Relaxed structures: Im-3m V(111) on P-421m BaSe3(100)

2 cells of V(111) on 1 of BaSe3(100), with [10-1] along [001]; the film is strained by +0.4% and +0.1% in the plane and −0.4% along its normal. The learned potential PET-MAD placed the film on the substrate, for up to three pairs of terminations. DFT then relaxed up to 6 Å on each side of the interface, with the rest of the substrate held and the rest of the film rigid, and the same atoms of each slab alone.

The interface (7 Ba, 21 Se and 28 V atoms), relaxed in r2SCAN+rVV10:
56
Lattice="4.2286 0 0 0 7.3075 0 0 0 50.4" pbc="T T F"
Se 2.107 2.006 6.984
Se 0.778 3.45 8.282
Ba 0.023 0.088 8.685
Se 2.08 4.957 9.678
Se 2.173 1.46 10.764
Ba 0.017 3.712 12.079
Se 3.495 0.042 12.161
Se 2.172 5.91 13.505
Se 2.056 2.256 14.364
Ba 0 0 15.761
Se 0.724 3.654 15.761
Se 2.056 5.051 17.159
Se 2.172 1.397 18.018
Se 3.504 0 19.415
Ba 0 3.654 19.415
Se 2.172 5.91 20.813
Se 2.056 2.256 21.672
Ba 0 0 23.069
Se 0.724 3.654 23.069
Se 2.056 5.051 24.466
Se 2.172 1.397 25.325
Se 3.391 7.126 26.593
Ba 0.073 3.562 26.694
Se 2.329 5.528 28.226
Ba 0.206 0.41 29.55
Se 2.272 2.826 29.554
Se 0.176 4.219 31.864
Se 2.314 0.219 31.969
V 2.291 2.814 32.283
V 0.193 6.515 32.962
V 0.182 1.676 33.312
V 2.302 5.179 33.391
V 0.183 3.988 34.321
V 2.3 0.457 34.425
V 2.295 2.828 35.098
V 0.185 6.454 35.201
V 0.183 1.626 35.941
V 2.298 5.191 35.965
V 0.182 3.986 36.849
V 2.298 0.36 36.87
V 2.297 2.77 37.717
V 0.183 6.406 37.706
V 0.183 1.528 38.481
V 2.297 5.182 38.481
V 2.296 0.31 39.32
V 0.182 3.964 39.32
V 2.298 2.746 40.187
V 0.183 6.399 40.187
V 0.185 1.526 41.065
V 2.299 5.18 41.065
V 2.299 0.312 41.998
V 0.185 3.966 41.998
V 2.301 2.75 42.573
V 0.187 6.403 42.573
V 0.186 1.529 43.357
V 2.3 5.183 43.357

The slab of P-421m BaSe3(100) alone (7 Ba and 21 Se atoms), relaxed in r2SCAN+rVV10:
28
Lattice="4.2286 0 0 0 7.3075 0 0 0 38.4" pbc="T T F"
Se 2.107 2.006 6.766
Se 0.778 3.45 8.065
Ba 0.023 0.088 8.468
Se 2.08 4.957 9.46
Se 2.173 1.46 10.546
Se 3.495 0.042 11.943
Ba 0.017 3.712 11.861
Se 2.172 5.91 13.287
Se 2.056 2.256 14.146
Ba 0 0 15.544
Se 0.724 3.654 15.544
Se 2.056 5.051 16.941
Se 2.172 1.397 17.8
Se 3.504 0 19.198
Ba 0 3.654 19.198
Se 2.172 5.91 20.595
Se 2.056 2.256 21.454
Ba 0 0 22.851
Se 0.724 3.654 22.851
Se 2.056 5.051 24.249
Se 2.172 1.397 25.108
Ba 0.018 3.602 26.547
Se 3.518 7.29 26.451
Se 2.185 5.881 27.841
Se 2.079 2.375 28.924
Ba 0.035 7.236 29.928
Se 0.758 3.865 30.319
Se 2.118 5.292 31.608

The strained slab of Im-3m V(111) alone (28 V atoms), relaxed in r2SCAN+rVV10:
28
Lattice="4.2286 0 0 0 7.3075 0 0 0 24" pbc="T T F"
V 2.298 2.771 6.846
V 0.183 6.425 6.846
V 0.183 1.556 7.557
V 2.298 5.21 7.557
V 2.297 0.345 8.214
V 0.183 3.999 8.214
V 2.297 2.783 9.094
V 0.183 6.437 9.094
V 0.183 1.566 9.952
V 2.297 5.22 9.952
V 2.297 0.336 10.804
V 0.183 3.99 10.804
V 2.297 2.76 11.658
V 0.183 6.413 11.658
V 0.183 1.547 12.419
V 2.297 5.201 12.419
V 2.297 0.329 13.258
V 0.182 3.983 13.258
V 2.298 2.765 14.125
V 0.184 6.418 14.125
V 0.185 1.545 15.003
V 2.3 5.199 15.003
V 2.3 0.331 15.937
V 0.185 3.985 15.937
V 2.302 2.768 16.512
V 0.188 6.422 16.512
V 0.186 1.548 17.295
V 2.301 5.202 17.295
